Relaxed structures: Pm-3m SmRh(111) on C2/c Ta2O5(100)

4 cells of SmRh(111) on 3 of Ta2O5(100), with [10-1] along [010]; the film is strained by −1.4% and −2.7% in the plane and +2.4% along its normal. The learned potential PET-MAD placed the film on the substrate, for up to three pairs of terminations. DFT then relaxed up to 6 Å on each side of the interface, with the rest of the substrate held and the rest of the film rigid, and the same atoms of each slab alone.

The interface (90 O, 24 Rh, 24 Sm and 36 Ta atoms), relaxed in r2SCAN+rVV10:
174
Lattice="4.8378 0 0 0 16.5326 0 0 0 43.2" pbc="T T F"
O 4.69 2.388 6.798
O 0.137 5.141 6.799
O 4.69 7.898 6.798
O 0.137 10.652 6.799
O 4.69 13.409 6.798
O 0.137 16.163 6.799
Ta 3.755 0.892 7.605
O 2.269 2.119 7.612
Ta 1.074 3.646 7.606
O 2.556 4.876 7.611
Ta 3.755 6.403 7.605
O 2.269 7.63 7.612
Ta 1.074 9.157 7.606
O 2.556 10.387 7.611
Ta 3.755 11.914 7.605
O 2.269 13.141 7.612
Ta 1.074 14.668 7.606
O 2.556 15.898 7.611
O 4.342 0.986 9.4
O 0.492 3.737 9.402
O 4.342 6.497 9.4
O 0.492 9.248 9.402
O 4.342 12.008 9.4
O 0.492 14.759 9.402
O 2.139 0.108 10.74
O 2.699 2.864 10.739
O 2.139 5.619 10.74
O 2.699 8.375 10.739
O 2.139 11.13 10.74
O 2.699 13.886 10.739
Ta 3.644 1.339 11.134
Ta 1.195 4.095 11.134
Ta 3.644 6.85 11.134
Ta 1.195 9.606 11.134
Ta 3.644 12.361 11.134
Ta 1.195 15.117 11.134
O 0.348 2.291 11.948
O 4.49 5.046 11.948
O 0.348 7.802 11.948
O 4.49 10.557 11.948
O 0.348 13.312 11.948
O 4.49 16.068 11.948
O 2.767 1.221 13.053
O 2.071 3.976 13.053
O 2.767 6.731 13.053
O 2.071 9.487 13.053
O 2.767 12.242 13.053
O 2.071 14.998 13.053
Ta 1.231 2.188 13.87
Ta 3.607 4.943 13.87
Ta 1.231 7.699 13.87
Ta 3.607 10.454 13.87
Ta 1.231 13.21 13.87
Ta 3.607 15.965 13.87
O 0.273 0.659 14.255
O 4.565 3.414 14.255
O 0.273 6.17 14.255
O 4.565 8.925 14.255
O 0.273 11.681 14.255
O 4.565 14.436 14.255
O 1.959 2.548 15.6
O 2.879 5.304 15.6
O 1.959 8.059 15.6
O 2.879 10.815 15.6
O 1.959 13.57 15.6
O 2.879 16.325 15.6
O 4.565 1.682 16.945
O 0.273 4.437 16.945
O 4.565 7.193 16.945
O 0.273 9.948 16.945
O 4.565 12.704 16.945
O 0.273 15.459 16.945
Ta 3.607 0.153 17.331
Ta 1.231 2.908 17.331
Ta 3.607 5.664 17.331
Ta 1.231 8.419 17.331
Ta 3.607 11.175 17.331
Ta 1.231 13.93 17.331
O 2.071 1.12 18.148
O 2.767 3.876 18.148
O 2.071 6.631 18.148
O 2.767 9.387 18.148
O 2.071 12.142 18.148
O 2.767 14.897 18.148
O 4.493 0.051 19.228
O 0.346 8.318 19.228
O 0.336 2.81 19.27
O 4.476 5.558 19.265
O 4.503 11.077 19.27
O 0.362 13.824 19.265
Ta 1.204 6.509 19.998
Ta 3.634 14.777 19.998
Ta 1.19 1.023 20.059
Ta 3.649 9.288 20.059
Ta 3.665 3.771 20.161
Ta 1.175 12.038 20.157
O 2.664 2.247 20.502
O 2.124 4.993 20.456
O 2.687 7.766 20.467
O 2.174 10.514 20.5
O 2.714 13.26 20.456
O 2.15 16.032 20.468
O 0.419 6.957 21.706
O 4.42 15.221 21.707
O 0.377 1.352 21.773
O 4.461 9.622 21.772
O 4.293 4.097 21.89
O 0.548 12.364 21.891
O 2.739 5.979 23.119
O 2.104 14.244 23.13
O 2.532 0.428 23.45
Ta 1.239 7.118 23.356
O 2.308 8.693 23.449
Ta 3.603 15.388 23.358
Ta 1.05 1.649 23.521
O 2.111 3.165 23.473
Ta 3.79 9.91 23.522
O 2.728 11.428 23.482
Ta 3.674 4.436 23.801
Ta 1.16 12.699 23.794
O 0.42 5.531 24.309
O 4.422 13.797 24.31
O 4.444 2.664 24.444
O 4.737 8.125 24.4
O 0.395 10.931 24.446
O 0.104 16.39 24.403
Rh 2.391 5.083 25.925
Rh 2.448 13.354 25.931
Rh 0.542 1.254 26.112
Rh 4.303 9.523 26.113
Sm 2.891 2.447 26.427
Sm 4.659 6.654 26.351
Sm 1.956 10.719 26.423
Sm 0.185 14.917 26.352
Rh 0.253 3.778 27.774
Rh 2.244 7.987 27.763
Rh 4.596 12.046 27.775
Rh 2.604 16.25 27.763
Sm 2.49 5.194 28.688
Sm 2.357 13.459 28.691
Sm 0.153 1.029 28.804
Sm 4.695 9.296 28.803
Rh 2.539 2.443 29.713
Rh 0.02 6.535 29.665
Rh 2.309 10.709 29.714
Rh 4.828 14.801 29.666
Sm 0.048 3.818 30.707
Sm 2.377 7.914 30.723
Sm 4.799 12.084 30.709
Sm 2.471 16.181 30.724
Rh 0.005 1.041 31.844
Rh 2.424 5.174 31.844
Rh 0.005 9.307 31.844
Rh 2.424 13.44 31.844
Sm 2.424 2.419 32.771
Sm 0.005 6.552 32.771
Sm 2.424 10.685 32.771
Sm 0.005 14.818 32.771
Rh 0.003 3.799 33.832
Rh 2.422 7.932 33.832
Rh 0.003 12.065 33.832
Rh 2.422 16.198 33.832
Sm 0.005 1.044 34.745
Sm 2.424 5.177 34.745
Sm 0.005 9.31 34.745
Sm 2.424 13.443 34.745
Rh 2.421 2.418 35.639
Rh 0.002 6.552 35.639
Rh 2.421 10.685 35.639
Rh 0.002 14.818 35.639
Sm 0.001 3.809 36.689
Sm 2.42 7.942 36.689
Sm 0.001 12.076 36.689
Sm 2.42 16.209 36.689

The strained slab of Pm-3m SmRh(111) alone (24 Rh and 24 Sm atoms), relaxed in r2SCAN+rVV10:
48
Lattice="4.8378 0 0 0 16.5326 0 0 0 24" pbc="T T F"
Rh 0.006 1.159 6.694
Rh 2.432 5.292 6.694
Rh 0.013 9.425 6.694
Rh 2.415 13.558 6.694
Sm 2.424 2.514 6.97
Sm 0.009 6.647 6.97
Sm 2.429 10.78 6.97
Sm 0 14.913 6.97
Rh 0.007 3.902 8.13
Rh 2.428 8.035 8.131
Rh 0.005 12.168 8.13
Rh 2.422 16.301 8.131
Sm 0.004 1.132 9.257
Sm 2.426 5.265 9.257
Sm 0.008 9.398 9.257
Sm 2.423 13.531 9.256
Rh 2.423 2.507 10.202
Rh 0.007 6.64 10.201
Rh 2.427 10.773 10.202
Rh 0.004 14.906 10.201
Sm 0.006 3.88 11.202
Sm 2.426 8.014 11.202
Sm 0.006 12.147 11.202
Sm 2.424 16.28 11.202
Rh 0.006 1.115 12.339
Rh 2.425 5.248 12.339
Rh 0.006 9.381 12.339
Rh 2.425 13.514 12.339
Sm 2.424 2.493 13.266
Sm 0.006 6.626 13.266
Sm 2.424 10.759 13.266
Sm 0.006 14.892 13.266
Rh 0.004 3.873 14.327
Rh 2.423 8.006 14.327
Rh 0.004 12.139 14.327
Rh 2.423 16.272 14.327
Sm 0.006 1.118 15.241
Sm 2.425 5.251 15.241
Sm 0.006 9.384 15.241
Sm 2.425 13.517 15.241
Rh 2.421 2.493 16.134
Rh 0.003 6.626 16.134
Rh 2.421 10.759 16.134
Rh 0.003 14.892 16.134
Sm 0.002 3.883 17.184
Sm 2.421 8.017 17.184
Sm 0.002 12.15 17.184
Sm 2.421 16.283 17.184

The interface (90 O, 24 Rh, 24 Sm and 36 Ta atoms), relaxed in r2SCAN+rVV10:
174
Lattice="4.8378 0 0 0 16.5326 0 0 0 43.2" pbc="T T F"
O 4.69 2.388 6.66
O 0.137 5.141 6.662
O 4.69 7.898 6.66
O 0.137 10.652 6.662
O 4.69 13.409 6.66
O 0.137 16.163 6.662
Ta 3.755 0.892 7.468
O 2.269 2.119 7.475
Ta 1.074 3.646 7.469
O 2.556 4.876 7.474
Ta 3.755 6.403 7.468
O 2.269 7.63 7.475
Ta 1.074 9.157 7.469
O 2.556 10.387 7.474
Ta 3.755 11.914 7.468
O 2.269 13.141 7.475
Ta 1.074 14.668 7.469
O 2.556 15.898 7.474
O 4.342 0.986 9.263
O 0.492 3.737 9.265
O 4.342 6.497 9.263
O 0.492 9.248 9.265
O 4.342 12.008 9.263
O 0.492 14.759 9.265
O 2.139 0.108 10.602
O 2.699 2.864 10.602
O 2.139 5.619 10.602
O 2.699 8.375 10.602
O 2.139 11.13 10.602
O 2.699 13.886 10.602
Ta 3.644 1.339 10.996
Ta 1.195 4.095 10.997
Ta 3.644 6.85 10.996
Ta 1.195 9.606 10.997
Ta 3.644 12.361 10.996
Ta 1.195 15.117 10.997
O 0.348 2.291 11.811
O 4.49 5.046 11.811
O 0.348 7.802 11.811
O 4.49 10.557 11.811
O 0.348 13.312 11.811
O 4.49 16.068 11.811
O 2.767 1.221 12.915
O 2.071 3.976 12.915
O 2.767 6.731 12.915
O 2.071 9.487 12.915
O 2.767 12.242 12.915
O 2.071 14.998 12.915
Ta 1.231 2.188 13.732
Ta 3.607 4.943 13.732
Ta 1.231 7.699 13.732
Ta 3.607 10.454 13.732
Ta 1.231 13.21 13.732
Ta 3.607 15.965 13.732
O 0.273 0.659 14.118
O 4.565 3.414 14.118
O 0.273 6.17 14.118
O 4.565 8.925 14.118
O 0.273 11.681 14.118
O 4.565 14.436 14.118
O 1.959 2.548 15.463
O 2.879 5.304 15.463
O 1.959 8.059 15.463
O 2.879 10.815 15.463
O 1.959 13.57 15.463
O 2.879 16.325 15.463
O 4.565 1.682 16.808
O 0.273 4.437 16.808
O 4.565 7.193 16.808
O 0.273 9.948 16.808
O 4.565 12.704 16.808
O 0.273 15.459 16.808
Ta 3.607 0.153 17.194
Ta 1.231 2.908 17.194
Ta 3.607 5.664 17.194
Ta 1.231 8.419 17.194
Ta 3.607 11.175 17.194
Ta 1.231 13.93 17.194
O 2.071 1.12 18.011
O 2.767 3.876 18.011
O 2.071 6.631 18.011
O 2.767 9.387 18.011
O 2.071 12.142 18.011
O 2.767 14.897 18.011
O 4.505 0.07 19.111
O 0.348 2.833 19.143
O 4.484 5.58 19.144
O 0.355 8.334 19.133
O 4.487 11.085 19.109
O 0.355 13.826 19.097
Ta 3.627 14.787 19.841
Ta 1.198 1.034 19.927
Ta 1.201 6.542 19.921
Ta 3.643 9.301 19.911
Ta 1.194 12.043 19.908
Ta 3.648 3.79 19.959
O 2.697 2.257 20.331
O 2.135 5 20.317
O 2.702 7.767 20.334
O 2.152 10.525 20.337
O 2.686 13.277 20.337
O 2.185 16.051 20.349
O 4.526 15.116 21.538
O 0.512 1.415 21.721
O 0.58 6.806 21.745
O 4.348 9.666 21.691
O 0.453 12.31 21.695
O 4.22 4.12 21.799
O 2.668 0.358 23.151
O 2.218 14.099 23.152
Ta 3.686 15.29 23.16
O 2.227 8.656 23.341
Ta 3.759 9.835 23.444
Ta 1.054 12.601 23.422
Ta 1.11 1.384 23.493
Ta 1.204 7.066 23.485
Ta 3.78 4.25 23.623
O 2.594 11.389 23.701
O 2.261 3.073 23.758
O 2.75 5.938 23.776
O 4.608 8.189 24.213
O 4.617 13.824 24.204
O 0.144 16.392 24.197
O 4.736 2.692 24.331
O 0.238 10.949 24.331
O 0.332 5.444 24.392
Sm 1.376 3.415 26.08
Sm 3.931 6.893 26.075
Sm 1.639 10.947 26.234
Sm 4.553 15.194 26.29
Rh 1.784 0.157 27.373
Rh 1.651 8.391 27.411
Rh 3.889 4.388 27.475
Rh 4.295 12.423 27.556
Sm 4.034 1.578 28.171
Sm 1.565 5.73 28.445
Sm 4.091 9.679 28.373
Sm 1.899 13.847 28.373
Rh 1.583 2.931 29.289
Rh 4.211 15.312 29.341
Rh 4.032 7.002 29.433
Rh 1.742 11.088 29.387
Sm 1.69 0.168 30.311
Sm 4.036 4.222 30.414
Sm 1.664 8.406 30.445
Sm 4.193 12.509 30.395
Rh 4.1 1.492 31.302
Rh 1.647 5.635 31.385
Rh 4.088 9.766 31.375
Rh 1.732 13.919 31.355
Sm 1.681 2.872 32.487
Sm 4.1 7.005 32.487
Sm 1.681 11.139 32.487
Sm 4.1 15.272 32.487
Rh 1.68 0.119 33.443
Rh 4.099 4.252 33.443
Rh 1.68 8.385 33.443
Rh 4.099 12.518 33.443
Sm 4.1 1.495 34.378
Sm 1.681 5.629 34.378
Sm 4.1 9.762 34.378
Sm 1.681 13.895 34.378
Rh 1.683 2.867 35.409
Rh 4.102 7 35.409
Rh 1.683 11.133 35.409
Rh 4.102 15.266 35.409
Sm 1.681 0.117 36.503
Sm 4.1 4.251 36.503
Sm 1.681 8.384 36.503
Sm 4.1 12.517 36.503
Rh 4.101 1.472 36.957
Rh 1.682 5.605 36.957
Rh 4.101 9.738 36.957
Rh 1.682 13.872 36.957

The strained slab of Pm-3m SmRh(111) alone (24 Rh and 24 Sm atoms), relaxed in r2SCAN+rVV10:
48
Lattice="4.8378 0 0 0 16.5326 0 0 0 24" pbc="T T F"
Sm 1.632 2.944 6.571
Sm 4.051 7.077 6.571
Sm 1.632 11.21 6.571
Sm 4.051 15.343 6.571
Rh 1.631 0.203 7.65
Rh 4.05 4.336 7.65
Rh 1.632 8.469 7.65
Rh 4.05 12.603 7.65
Sm 4.051 1.573 8.584
Sm 1.632 5.706 8.584
Sm 4.051 9.839 8.584
Sm 1.632 13.973 8.584
Rh 1.632 2.951 9.513
Rh 4.051 7.084 9.513
Rh 1.632 11.217 9.513
Rh 4.051 15.35 9.513
Sm 1.632 0.192 10.618
Sm 4.051 4.325 10.618
Sm 1.632 8.458 10.618
Sm 4.051 12.591 10.617
Rh 4.051 1.565 11.584
Rh 1.632 5.699 11.584
Rh 4.051 9.832 11.584
Rh 1.632 13.965 11.584
Sm 1.632 2.934 12.708
Sm 4.051 7.067 12.708
Sm 1.632 11.2 12.708
Sm 4.051 15.333 12.708
Rh 1.631 0.18 13.665
Rh 4.05 4.313 13.665
Rh 1.631 8.446 13.665
Rh 4.05 12.58 13.665
Sm 4.052 1.557 14.6
Sm 1.633 5.69 14.6
Sm 4.052 9.823 14.6
Sm 1.633 13.956 14.6
Rh 1.634 2.928 15.63
Rh 4.053 7.061 15.63
Rh 1.634 11.195 15.63
Rh 4.053 15.328 15.63
Sm 1.633 0.179 16.724
Sm 4.052 4.312 16.724
Sm 1.633 8.445 16.724
Sm 4.052 12.578 16.724
Rh 4.052 1.533 17.178
Rh 1.633 5.667 17.178
Rh 4.052 9.8 17.178
Rh 1.633 13.933 17.178
